Relaxed structures from a DFT study of gaseous GeHBr; name: bromogermylene

They can include metastable forms and fragments. An ion may have rearranged or come apart. Learned potentials proposed many of the starting structures.

The neutral form of GeHBr (1 Br, 1 Ge and 1 H atoms, singlet), relaxed in ωB97X-D3(BJ):
3
pbc="F F F"
Ge 0.169 0.789 0.425
H -1.228 0.044 0.56
Br 1.059 -0.832 -0.985

The cation of GeHBr (1 Br, 1 Ge and 1 H atoms, charge +1, doublet), relaxed in ωB97X-D3(BJ):
3
pbc="F F F"
Ge 0.246 0.577 0.276
H -1.229 0.425 0.779
Br 0.983 -1.002 -1.055

The anion of GeHBr (1 Br, 1 Ge and 1 H atoms, charge -1, doublet), relaxed in ωB97X-D3(BJ):
3
pbc="F F F"
Ge -0.042 0.863 0.453
H -1.283 -0.162 0.495
Br 1.325 -0.701 -0.947
